Relaxed structures from a DFT study of these cases:
- tetrakis(dimethylamido)hafnium adsorbed on a full inhibitor layer of butylamine (bound by BuNH2 + OH* → C4H10N* + H2O; 4.2 per nm²) on amorphous HfO2 with 6.7 OH per nm²
- the reaction Hf(NMe2)4 → HfC8H24N4(H)* (in which the surface's O-H bond parts, with what it took from the surface in brackets; Hf(NMe2)4 = tetrakis(dimethylamido)hafnium) at a full inhibitor layer of butylamine (bound by BuNH2 + OH* → C4H10N* + H2O; 4.2 per nm²) on amorphous HfO2 with 6.7 OH per nm²
- the reaction [C4H9N]H* + Hf(NMe2)4 → [C4H9N]Hf(NMe2)3* + HNMe2 (Hf(NMe2)4 = tetrakis(dimethylamido)hafnium) at a full inhibitor layer of butylamine (bound by BuNH2 + OH* → C4H10N* + H2O; 4.2 per nm²) on amorphous HfO2 with 6.7 OH per nm²
- the reaction O-H* + Hf(NMe2)4 → O-Hf(NMe2)3* + HNMe2 (Hf(NMe2)4 = tetrakis(dimethylamido)hafnium) at a full inhibitor layer of butylamine (bound by BuNH2 + OH* → C4H10N* + H2O; 4.2 per nm²) on amorphous HfO2 with 6.7 OH per nm²
- tetrakis(dimethylamido)hafnium adsorbed on a full inhibitor layer of butylamine (bound by BuNH2 + OH* → C4H10N* + H2O; 4.2 per nm²), less one molecule per cell, on amorphous HfO2 with 6.7 OH per nm²
- the reaction O-H* + Hf(NMe2)4 → O-Hf(NMe2)3* + HNMe2 (Hf(NMe2)4 = tetrakis(dimethylamido)hafnium) at a full inhibitor layer of butylamine (bound by BuNH2 + OH* → C4H10N* + H2O; 4.2 per nm²), less one molecule per cell, on amorphous HfO2 with 6.7 OH per nm²
- the reaction Hf(NMe2)4 → HfC8H24N4(H)* (in which the surface's O-H bond parts, with what it took from the surface in brackets; Hf(NMe2)4 = tetrakis(dimethylamido)hafnium) at a full inhibitor layer of butylamine (bound by BuNH2 + OH* → C4H10N* + H2O; 4.2 per nm²), less one molecule per cell, on amorphous HfO2 with 6.7 OH per nm²
- the reaction [C4H10N]* + Hf(NMe2)4 → NMe2* + [C4H10N]Hf(NMe2)3 (Hf(NMe2)4 = tetrakis(dimethylamido)hafnium) at a full inhibitor layer of butylamine (bound by BuNH2 + OH* → C4H10N* + H2O; 4.2 per nm²), less one molecule per cell, on amorphous HfO2 with 6.7 OH per nm²

They can include metastable forms and reference structures, such as a clean host or a free molecule. Learned potentials proposed many of the starting structures, and made any amorphous part.

A slab (C28H83Hf29N9O58), relaxed in r2SCAN+rVV10 with the first 49 atoms held:
207
Lattice="11.0452 0 0 -0.3012 10.8186 0 0 0 35" pbc="T T F"
H 3.936 6.808 6
O 4.147 7.473 6.655
H 0.503 1.544 7.021
H 2.618 3.776 7.005
O 1.034 0.885 7.479
O 1.971 3.436 7.627
H 6.892 8.544 7.691
O 1.544 9.102 7.869
O 9.528 8.735 8.066
Hf 3.057 7.979 8.209
H 4.377 10.627 8.22
O 2.018 6.307 8.3
O 4.565 9.685 8.311
O 6.901 8.257 8.61
Hf -0.088 9.996 8.559
O 10.165 4.413 8.75
Hf 2.333 1.742 8.914
O 4.261 1.958 8.916
Hf 1.026 4.792 8.981
H 6.879 6.044 8.958
O 9.872 0.572 9.287
O 6.962 5.309 9.578
O 7.571 2.533 9.751
Hf 8.725 8.243 9.782
O 1.72 0.124 9.932
Hf 5.617 9.168 10.042
O 1.548 3.061 10.13
Hf 8.717 4.309 10.109
O 3.958 7.954 10.117
Hf 5.618 2.347 10.356
O 9.403 6.454 10.389
O 10.53 9.066 10.431
O 5.564 0.263 10.567
Hf 8.797 1.012 10.78
O 7.66 9.826 10.836
O 0.983 5.385 10.872
O 5.046 4.194 10.951
O 6.887 7.56 10.973
O 9.74 2.813 11.216
Hf 6.206 5.764 11.69
O 1.466 8.172 11.661
Hf 0.733 10.249 11.7
Hf -0.152 6.857 11.828
Hf 0.517 3.438 11.92
O 7.726 4.499 11.956
O 4.279 2.079 12.061
O 6.846 1.814 12.203
Hf 3.387 7.977 12.179
O 5.192 9.052 12.168
O 9.983 0.189 12.25
O 1.014 1.508 12.366
O 4.175 6.119 12.358
O 2.793 10.188 12.534
Hf 5.139 0.288 12.628
O 10.274 5.034 12.589
Hf 7.369 8.704 12.74
Hf 4.043 3.947 12.823
O 9.4 8.103 12.763
O 2.075 4.076 13.192
O 6.714 6.897 13.46
O 6.694 10.477 13.473
Hf 7.452 3.154 13.595
O 5.784 4.314 13.66
O 0.441 9.925 13.717
O 0.383 6.867 13.9
Hf 10.79 1.082 14
O -0.045 3.164 14.23
O 3.021 8.11 14.241
O 8.855 1.754 14.262
O 4.456 0.048 14.54
Hf 10.225 5.141 14.57
Hf 10.14 8.601 14.703
O 3.833 2.756 14.832
O 7.937 8.758 14.813
Hf 2.229 10.088 14.758
O 8.271 4.687 14.861
Hf 7.897 0.144 15.133
O 1.547 1.236 15.128
O 6.548 1.9 15.087
Hf 1.891 3.372 15.164
H 5.585 4.968 15.252
Hf 7.418 6.648 15.341
Hf 1.919 6.8 15.347
O 3.246 5.233 15.371
O 9.618 10.513 15.362
O 9.45 6.836 15.563
O 0.74 5.058 15.811
O 0.976 8.624 15.812
Hf 4.827 1.45 15.931
O 5.792 5.45 16.101
O 6.152 10.664 16.604
H 6.08 9.709 16.825
N 3.02 10.735 16.839
H 9.051 1.9 16.911
H 7.139 3.181 17.013
N 6.888 7.683 17.118
H 3.627 9.96 17.122
Hf 4.09 5.03 17.3
O 2.73 6.721 17.293
H 8.728 8.648 17.292
N 2.439 3.512 17.397
N 5.132 3.029 17.621
H 1.122 10.155 17.584
H 8.862 0.325 17.745
H 2.828 2.612 17.669
H 6.285 7.129 17.719
H 1.817 1.01 17.832
C 9.236 1.348 17.842
H 0.196 7.001 17.82
C 2.248 0.005 17.853
H 10.32 1.268 17.947
H 0.406 3.116 17.907
C 6.574 3.178 17.947
H 9.022 6.238 17.862
C 8.011 8.126 17.933
H 2.482 7.277 18.035
H 10.744 8.674 17.957
C 1.267 3.691 18.285
H 0.957 4.738 18.254
H 6.762 4.161 18.408
H 4.526 7.747 18.449
H 6.691 1.113 18.521
H 4.684 2.691 18.474
C -0.022 7.796 18.536
C 8.701 6.953 18.63
H 7.713 8.87 18.688
C 7.052 2.08 18.883
C 8.565 2.027 19.025
H 8.96 3.043 19.149
H 0.894 8.044 19.072
H 7.955 6.427 19.234
H 2.871 9.465 19.207
C 2.429 10.468 19.249
N 4.527 5.757 19.305
H 5.552 9.796 19.336
C 4.485 7.244 19.427
H 3.555 0.313 19.536
C 9.911 7.343 19.458
H 2.086 2.292 19.673
C 1.569 3.255 19.707
H 6.566 7.546 19.78
H 8.822 1.482 19.938
H 6.594 2.234 19.861
H 1.934 6.147 19.918
H 3.537 7.583 19.884
H 10.244 6.485 20.044
H 0.498 9.87 19.98
H 10.784 2.272 20.219
H 2.273 3.958 20.164
C 5.63 7.851 20.242
H 9.65 8.129 20.18
H 4.581 2.354 20.311
C 5.586 9.37 20.347
C 1.344 10.473 20.322
H 1.249 0.664 20.447
H 10.738 4.003 20.439
H 7.209 4.583 20.368
C 0.328 3.119 20.577
H 7.721 9.682 20.633
H 4.657 9.676 20.838
C 1.609 6.295 20.95
H 1.196 7.309 21.05
H 0.764 5.614 21.132
C 6.774 9.941 21.113
H 7.024 0.212 21.171
H 7.787 6.7 21.329
H 5.67 7.449 21.263
H 3.348 1.661 21.357
C 4.328 2.154 21.355
N 7.082 4.699 21.373
Hf 4.56 5.28 21.451
H 9.051 5.483 21.606
H 2.285 8.955 21.558
H 5.055 1.411 21.73
H 8.5 3.138 21.696
C 1.835 9.945 21.666
H 6.79 2.646 21.815
C 8.011 5.756 21.815
N 2.681 6.063 21.881
C 7.499 3.44 22.021
C 0.649 2.935 22.052
N 4.31 3.361 22.128
H 6.804 9.554 22.134
H 2.595 10.596 22.104
H 1.146 1.977 22.226
H 1.323 3.719 22.4
H 1.017 9.861 22.386
H 10.793 2.951 22.669
H 4.319 8.175 22.767
H 7.897 5.89 22.888
H 7.527 3.595 23.098
C 2.154 6.272 23.217
N 5.191 6.302 23.173
H 1.288 5.619 23.416
H 1.798 7.306 23.353
H 3.002 2.469 23.531
C 3.923 3.066 23.494
C 4.915 7.675 23.532
H 5.841 8.254 23.684
H 4.703 2.488 24.017
H 2.907 6.072 23.976
H 3.748 3.979 24.062
H 6.059 4.605 24.072
C 5.813 5.643 24.298
H 4.352 7.741 24.477
H 6.738 6.148 24.624
H 5.148 5.633 25.18

A slab (C26H76Hf29N8O58), relaxed in r2SCAN+rVV10 with the first 49 atoms held:
197
Lattice="11.0452 0 0 -0.3012 10.8186 0 0 0 35" pbc="T T F"
H 3.936 6.808 6
O 4.147 7.473 6.655
H 0.503 1.544 7.021
H 2.618 3.776 7.005
O 1.034 0.885 7.479
O 1.971 3.436 7.627
H 6.892 8.544 7.691
O 1.544 9.102 7.869
O 9.528 8.735 8.066
Hf 3.057 7.979 8.209
H 4.377 10.627 8.22
O 2.018 6.307 8.3
O 4.565 9.685 8.311
O 6.901 8.257 8.61
Hf -0.088 9.996 8.559
O 10.165 4.413 8.75
Hf 2.333 1.742 8.914
O 4.261 1.958 8.916
Hf 1.026 4.792 8.981
H 6.879 6.044 8.958
O 9.872 0.572 9.287
O 6.962 5.309 9.578
O 7.571 2.533 9.751
Hf 8.725 8.243 9.782
O 1.72 0.124 9.932
Hf 5.617 9.168 10.042
O 1.548 3.061 10.13
Hf 8.717 4.309 10.109
O 3.958 7.954 10.117
Hf 5.618 2.347 10.356
O 9.403 6.454 10.389
O 10.53 9.066 10.431
O 5.564 0.263 10.567
Hf 8.797 1.012 10.78
O 7.66 9.826 10.836
O 0.983 5.385 10.872
O 5.046 4.194 10.951
O 6.887 7.56 10.973
O 9.74 2.813 11.216
Hf 6.206 5.764 11.69
O 1.466 8.172 11.661
Hf 0.733 10.249 11.7
Hf -0.152 6.857 11.828
Hf 0.517 3.438 11.92
O 7.726 4.499 11.956
O 4.279 2.079 12.061
O 6.846 1.814 12.203
Hf 3.387 7.977 12.179
O 5.192 9.052 12.168
O 9.987 0.182 12.245
O 1.011 1.501 12.355
O 4.17 6.118 12.354
O 2.798 10.194 12.543
Hf 5.143 0.289 12.633
O 10.272 5.032 12.579
Hf 4.042 3.954 12.817
O 9.397 8.104 12.781
Hf 7.365 8.684 12.754
O 2.074 4.049 13.179
O 6.729 6.885 13.463
O 6.696 10.465 13.491
Hf 7.457 3.154 13.591
O 5.784 4.307 13.653
O 0.448 9.917 13.72
O 0.388 6.864 13.882
Hf 10.786 1.075 13.984
O 8.85 1.743 14.247
O -0.051 3.154 14.214
O 3.018 8.123 14.242
O 4.461 0.06 14.555
Hf 10.232 5.133 14.557
Hf 10.147 8.602 14.718
Hf 2.239 10.096 14.755
O 3.842 2.765 14.866
O 8.284 4.688 14.853
O 7.924 8.741 14.86
Hf 7.897 0.15 15.143
O 1.555 1.236 15.09
O 6.552 1.901 15.092
Hf 1.888 3.36 15.149
H 5.634 5.023 15.124
O 3.246 5.239 15.274
Hf 1.905 6.799 15.321
Hf 7.483 6.653 15.382
O 9.615 10.514 15.353
O 9.507 6.827 15.579
O 0.756 5.041 15.778
O 0.961 8.611 15.828
Hf 4.836 1.461 15.957
O 5.804 5.482 16.003
O 6.144 10.703 16.637
H 8.991 1.936 16.806
H 6.029 9.774 16.892
N 2.964 10.786 16.866
H 7.197 3.253 16.992
Hf 4.125 5.024 17.158
O 2.702 6.663 17.246
N 7.168 7.436 17.292
H 3.502 10.004 17.251
N 2.432 3.544 17.398
H 8.949 8.526 17.443
H 0.975 10.271 17.402
H 1.664 1.134 17.564
N 5.198 3.066 17.615
C 2.072 0.135 17.727
H 8.928 0.405 17.743
C 9.281 1.441 17.743
H 10.371 1.393 17.742
H 2.784 2.65 17.738
C 6.643 3.263 17.931
H 6.58 6.869 17.898
H 0.961 4.889 18.029
H 2.486 7.211 18.003
H 0.424 3.23 18.059
C 8.195 8.071 18.099
H 4.778 7.848 18.185
H 0.181 8.277 18.169
C 1.284 3.881 18.278
H 6.81 4.261 18.367
H 9.249 6.239 18.441
H 4.773 2.724 18.477
H 6.809 1.228 18.609
H 7.798 8.906 18.703
H 0.533 6.681 18.809
C 7.178 2.216 18.901
C 8.704 2.186 18.936
H 9.087 3.214 18.954
N 4.659 5.888 19.042
C 8.869 7.076 19.043
C 4.554 7.37 19.149
C 0.259 7.7 19.093
H 5.705 9.871 19.109
C 1.994 10.727 19.209
H 3.526 7.689 19.403
H 2.381 9.712 19.365
H -0.091 10.329 19.511
H 3.071 0.58 19.585
H 8.095 6.656 19.695
H 1.076 8.117 19.686
C 1.611 3.769 19.755
H 0.679 1.133 19.935
H 9.048 1.71 19.862
H 6.776 2.429 19.896
C 10.001 7.671 19.874
C 1.002 0.088 19.999
H 3.852 2.478 20.015
H 1.89 2.737 19.982
H 2.495 4.389 19.967
H 6.489 7.646 20.037
C 5.5 9.541 20.134
C 5.475 8.021 20.181
H 9.725 8.68 20.202
H 10.601 3.688 20.388
H 4.514 9.938 20.394
H 0.308 5.257 20.591
H 4.974 1.294 20.696
C 0.485 4.182 20.69
H 10.143 7.092 20.793
C 4.339 2.158 20.935
H 7.806 3.996 20.885
H 7.536 9.658 20.866
H 6.96 0.363 20.987
Hf 5.06 5.217 21.002
H 2.588 7.205 21.034
C 6.558 10.1 21.079
H 8.902 5.342 21.206
H 5.182 7.736 21.201
N 5.085 3.235 21.523
C 0.811 10.493 21.46
H 3.536 1.8 21.6
C 8.04 4.788 21.599
H 1.05 9.43 21.55
N 6.894 5.646 21.823
H 1.901 0.232 21.972
H -0.123 10.668 21.998
C 0.804 3.834 22.138
C 2.735 7.038 22.102
H 6.316 9.871 22.12
H 0.856 2.749 22.271
N 3.768 6.056 22.338
H 7.972 7.411 22.303
H 1.775 4.248 22.425
H 8.371 4.303 22.533
H 1.768 6.71 22.515
H 6.398 1.944 22.569
H 2.971 8.01 22.567
C 7.231 6.717 22.733
C 5.705 2.777 22.755
H 0.048 4.219 22.825
H 6.347 7.298 23.003
H 6.268 3.58 23.232
H 4.949 2.414 23.469
C 3.861 5.73 23.748
H 7.666 6.322 23.665
H 4.667 5.019 23.934
H 2.927 5.289 24.128
H 4.065 6.628 24.351

A slab (C24H74Hf29N8O59), relaxed in r2SCAN+rVV10 with the first 49 atoms held:
194
Lattice="11.0452 0 0 -0.3012 10.8186 0 0 0 32.5" pbc="T T F"
H 3.936 6.808 6
O 4.147 7.473 6.655
H 0.503 1.544 7.021
H 2.618 3.776 7.005
O 1.034 0.885 7.479
O 1.971 3.436 7.627
H 6.892 8.544 7.691
O 1.544 9.102 7.869
O 9.528 8.735 8.066
Hf 3.057 7.979 8.209
H 4.377 10.627 8.22
O 2.018 6.307 8.3
O 4.565 9.685 8.312
O 6.901 8.257 8.61
Hf -0.088 9.996 8.559
O 10.165 4.413 8.75
Hf 2.333 1.742 8.914
O 4.261 1.958 8.916
Hf 1.026 4.792 8.981
H 6.879 6.044 8.958
O 9.872 0.572 9.287
O 6.962 5.309 9.578
O 7.571 2.533 9.751
Hf 8.725 8.243 9.782
O 1.72 0.124 9.932
Hf 5.617 9.168 10.042
O 1.548 3.061 10.13
Hf 8.717 4.309 10.109
O 3.958 7.954 10.117
Hf 5.618 2.347 10.356
O 9.403 6.454 10.389
O 10.53 9.066 10.431
O 5.564 0.263 10.567
Hf 8.797 1.012 10.78
O 7.66 9.826 10.836
O 0.983 5.385 10.872
O 5.046 4.194 10.951
O 6.887 7.56 10.973
O 9.74 2.813 11.216
Hf 6.206 5.764 11.69
O 1.466 8.172 11.661
Hf 0.733 10.249 11.7
Hf -0.152 6.857 11.828
Hf 0.517 3.438 11.92
O 7.726 4.499 11.956
O 4.279 2.079 12.061
O 6.846 1.814 12.203
Hf 3.387 7.977 12.179
O 5.192 9.052 12.168
O 9.973 0.184 12.259
O 4.176 6.122 12.347
O 1.006 1.493 12.359
O 2.793 10.189 12.535
Hf 5.147 0.292 12.63
O 10.284 5.036 12.594
Hf 4.044 3.961 12.817
O 9.405 8.103 12.796
Hf 7.375 8.684 12.752
O 2.075 4.009 13.151
O 6.742 6.89 13.466
O 6.701 10.462 13.485
Hf 7.48 3.153 13.587
O 5.806 4.317 13.623
O 0.442 9.916 13.728
O 0.394 6.859 13.902
Hf 10.787 1.069 13.993
O -0.048 3.153 14.208
O 3.002 8.124 14.246
O 8.861 1.753 14.268
O 4.457 0.076 14.534
Hf 10.245 5.139 14.58
Hf 10.153 8.616 14.744
O 8.303 4.696 14.84
Hf 2.241 10.094 14.76
O 3.874 2.813 14.857
O 7.931 8.752 14.87
H 5.755 4.973 14.964
Hf 7.893 0.16 15.136
O 1.568 1.23 15.106
O 6.548 1.904 15.068
Hf 1.884 3.345 15.106
O 3.223 5.259 15.126
Hf 1.897 6.816 15.346
Hf 7.492 6.686 15.392
O 9.612 10.529 15.381
O 9.516 6.839 15.607
O 0.764 5.013 15.829
O 5.863 5.421 15.882
O 0.956 8.621 15.858
Hf 4.835 1.469 15.957
O 6.17 10.754 16.646
N 3.105 10.664 16.811
Hf 4.194 4.922 16.926
H 6.045 9.841 16.948
H 3.745 9.887 17.001
H 7.272 2.987 17.141
O 2.603 3.449 17.152
O 2.85 6.629 17.205
H 9.247 2.078 17.333
N 7.013 7.463 17.272
H 8.323 9.076 17.47
N 5.234 3.016 17.588
H 1.84 0.803 17.794
H 1.903 3.734 17.753
H 6.398 6.892 17.85
H 8.923 0.426 17.904
C 6.646 3.106 18.027
H 2.736 7.122 18.02
C 2.223 10.786 17.98
H 9.624 7.122 18.12
C 7.845 8.315 18.104
H 1.592 9.89 18.084
C 9.29 1.412 18.201
H 4.668 2.804 18.411
H 6.883 4.107 18.422
H 10.346 1.286 18.456
H 0.081 3.585 18.514
H 0.656 5.263 18.657
H 6.612 1.089 18.753
N 4.731 5.672 18.799
H 7.24 8.883 18.835
C 8.961 7.59 18.857
H 4.555 7.763 18.899
C 6.986 2.062 19.085
H 3.865 1.144 19.172
C 0.082 4.474 19.17
H 10.095 4.821 19.234
H 10.074 9.4 19.209
C 3.298 0.209 19.268
C 8.479 1.944 19.378
H 5.323 5.066 19.36
H 8.526 6.771 19.447
H 3.751 10.238 19.387
C 4.439 6.881 19.549
H 0.688 7.631 19.56
H 8.877 2.914 19.696
H 2.245 2.965 19.849
C 9.765 8.509 19.77
H 3.389 6.899 19.906
H 6.449 2.309 20.011
H 2.628 4.69 20.019
H 8.609 1.265 20.227
H 1.603 0.974 20.346
C -0.05 7.821 20.347
C 2.028 3.869 20.441
H 6.377 7.07 20.443
C 2.433 0.279 20.517
N 0.611 4.183 20.476
H 9.122 8.869 20.584
H 1.67 10.121 20.694
H 10.738 6.853 20.785
C 5.329 7.084 20.767
H 5.203 9.223 20.803
H 0.431 8.419 21.123
H 10.438 1.397 21.429
H 7.325 4.344 21.374
H 2.412 3.673 21.453
H 5.202 6.236 21.454
C 5.025 8.388 21.491
H 3.722 1.668 21.566
C 3.221 0.713 21.746
H 3.956 8.419 21.735
H 8.154 6.689 21.851
H 2.478 6.209 22.032
H 3.694 10.802 21.993
H 8.216 2.991 22.091
C 7.923 4.032 22.246
Hf -0.034 4.223 22.398
N 9.085 4.878 22.425
H 0.316 0.349 22.511
C 10.618 1.162 22.481
H 6.914 8.645 22.525
H 2.578 0.838 22.62
C 8.7 6.247 22.697
C 5.848 8.593 22.755
H 9.682 0.757 22.901
H 9.578 6.87 22.884
H 7.259 4.066 23.124
C 2.198 6.388 23.073
N 0.028 2.334 23.197
H 1.954 7.458 23.171
H 5.572 9.518 23.264
N 1.081 5.555 23.449
H 5.701 7.768 23.457
H 8.041 6.314 23.576
H 3.084 6.2 23.699
H 1.159 1.255 24.624
C 0.363 2.015 24.568
C 0.634 5.806 24.804
H 10.788 5.208 25.037
H 0.359 6.861 24.953
H 10.544 1.616 25.122
H 0.722 2.9 25.1
H 1.402 5.555 25.55

A slab (C24H74Hf29N8O59), relaxed in r2SCAN+rVV10 with the first 49 atoms held:
194
Lattice="11.0452 0 0 -0.3012 10.8186 0 0 0 32.5" pbc="T T F"
H 3.936 6.808 6
O 4.147 7.473 6.655
H 0.503 1.544 7.021
H 2.618 3.776 7.005
O 1.034 0.885 7.479
O 1.971 3.436 7.627
H 6.892 8.544 7.691
O 1.544 9.102 7.869
O 9.528 8.735 8.066
Hf 3.057 7.979 8.209
H 4.377 10.627 8.22
O 2.018 6.307 8.3
O 4.565 9.685 8.312
O 6.901 8.257 8.61
Hf -0.088 9.996 8.559
O 10.165 4.413 8.75
Hf 2.333 1.742 8.914
O 4.261 1.958 8.916
Hf 1.026 4.792 8.981
H 6.879 6.044 8.958
O 9.872 0.572 9.287
O 6.962 5.309 9.578
O 7.571 2.533 9.751
Hf 8.725 8.243 9.782
O 1.72 0.124 9.932
Hf 5.617 9.168 10.042
O 1.548 3.061 10.13
Hf 8.717 4.309 10.109
O 3.958 7.954 10.117
Hf 5.618 2.347 10.356
O 9.403 6.454 10.389
O 10.53 9.066 10.431
O 5.564 0.263 10.567
Hf 8.797 1.012 10.78
O 7.66 9.826 10.836
O 0.983 5.385 10.872
O 5.046 4.194 10.951
O 6.887 7.56 10.973
O 9.74 2.813 11.216
Hf 6.206 5.764 11.69
O 1.466 8.172 11.661
Hf 0.733 10.249 11.7
Hf -0.152 6.857 11.828
Hf 0.517 3.438 11.92
O 7.726 4.499 11.956
O 4.279 2.079 12.061
O 6.846 1.814 12.203
Hf 3.387 7.977 12.179
O 5.192 9.052 12.168
O 9.973 0.186 12.262
O 4.176 6.122 12.349
O 1.006 1.496 12.364
O 2.791 10.189 12.54
Hf 5.155 0.295 12.631
O 10.29 5.036 12.607
Hf 7.381 8.689 12.745
Hf 4.043 3.955 12.818
O 9.408 8.101 12.794
O 2.072 4.01 13.153
O 6.745 6.895 13.467
O 6.706 10.462 13.476
Hf 7.482 3.158 13.583
O 5.806 4.326 13.619
O 0.441 9.917 13.728
O 0.385 6.865 13.914
Hf 10.794 1.071 14.001
O -0.045 3.155 14.23
O 3.002 8.117 14.241
O 8.867 1.761 14.266
O 4.469 0.081 14.531
Hf 10.242 5.145 14.596
Hf 10.156 8.617 14.747
O 3.875 2.809 14.832
O 8.296 4.707 14.842
Hf 2.249 10.101 14.757
H 5.732 5.001 14.947
O 7.943 8.764 14.858
O 6.543 1.895 15.035
Hf 7.903 0.162 15.125
O 1.58 1.223 15.113
Hf 1.884 3.351 15.113
O 3.199 5.24 15.143
Hf 7.477 6.709 15.388
Hf 1.899 6.827 15.351
O 9.619 10.534 15.393
O 9.503 6.848 15.632
O 0.761 5.018 15.852
O 5.834 5.461 15.861
O 0.964 8.631 15.857
Hf 4.844 1.488 15.952
O 6.243 10.783 16.678
H 3.93 9.867 16.796
N 3.211 10.597 16.782
H 7.33 3.19 16.895
Hf 4.192 4.932 16.932
H 9.483 2.527 17.028
H 6.141 9.864 16.98
O 2.661 3.4 17.145
O 2.919 6.689 17.178
N 6.896 7.539 17.23
N 5.34 3.054 17.518
H 8.542 8.775 17.557
C 6.768 3.307 17.823
H 2.01 3.595 17.828
H 6.198 7.028 17.768
H 9.472 0.966 17.868
C 9.671 2.036 17.99
H 2.888 7.25 17.955
H 1.987 0.405 18.064
H 6.932 4.352 18.129
C 7.82 8.193 18.145
C 2.522 10.513 18.071
H 10.741 2.132 18.197
H 2.064 9.522 18.195
H 4.869 2.843 18.4
H 9.08 6.48 18.395
H 0.389 4.303 18.595
H 0.193 7.783 18.553
H 10.444 9.346 18.585
H 7.131 1.358 18.656
H 7.31 8.927 18.796
C 7.325 2.405 18.912
N 4.641 5.57 18.871
C 8.576 7.21 19.042
C 8.823 2.623 19.116
H 4.4 10.263 19.087
H 4.02 1.049 19.247
H 9.024 3.697 19.217
C 10.756 8.51 19.216
C 3.454 10.801 19.246
H 5.398 5.031 19.288
H 1.625 5.311 19.381
H 1.774 2.23 19.528
C 0.686 4.762 19.554
H 7.838 6.651 19.633
H 3.19 6.864 19.653
H 4.825 7.512 19.736
H 6.787 2.61 19.847
H -0.088 5.49 19.796
C 4.237 6.58 19.832
H 0.465 8.891 19.908
C 9.592 7.873 19.965
H 9.125 2.168 20.063
H 2.885 3.402 20.275
C 1.925 2.878 20.407
H 10.929 0.761 20.463
N 0.826 3.797 20.617
H 9.087 8.626 20.581
H 2.766 9.325 20.637
C 2.887 10.413 20.603
H 2.181 0.008 20.716
H 9.982 7.132 20.67
H 9.448 0.002 21.056
H 2.037 2.203 21.268
C 4.334 6.1 21.279
H 1.798 7.33 21.28
C 10.431 0.395 21.364
H 3.837 5.126 21.353
H 7.329 4.617 21.517
H 5.391 5.934 21.516
H 10.709 10.358 21.745
H 4.778 10.461 21.662
C 4.069 0.05 21.758
H 4.16 1.14 21.777
H 7.829 2.989 22.005
H 4.11 8.073 22.107
Hf 10.871 3.397 22.332
C 7.827 4.037 22.311
C 2.194 7.081 22.268
C 3.72 7.066 22.291
N 10.304 1.438 22.352
H 8.662 6.556 22.444
N 9.177 4.505 22.543
H 1.795 6.099 22.54
H 3.368 10.551 22.724
H 2.885 3.673 23.037
H 1.793 7.814 22.972
C 9.185 5.844 23.099
H 7.206 4.128 23.216
H 10.21 6.207 23.231
H 4.057 6.792 23.295
H 8.711 0.526 23.41
C 9.718 0.937 23.58
H 10.328 0.141 24.033
N 1 3.803 23.958
C 2.444 3.824 24.026
H 8.687 5.88 24.081
H 9.619 1.736 24.323
H 2.819 4.787 24.408
H 2.834 3.038 24.691
H 10.362 4.032 25.199
C 0.409 4.028 25.262
H 0.716 4.998 25.683
H 0.702 3.252 25.987
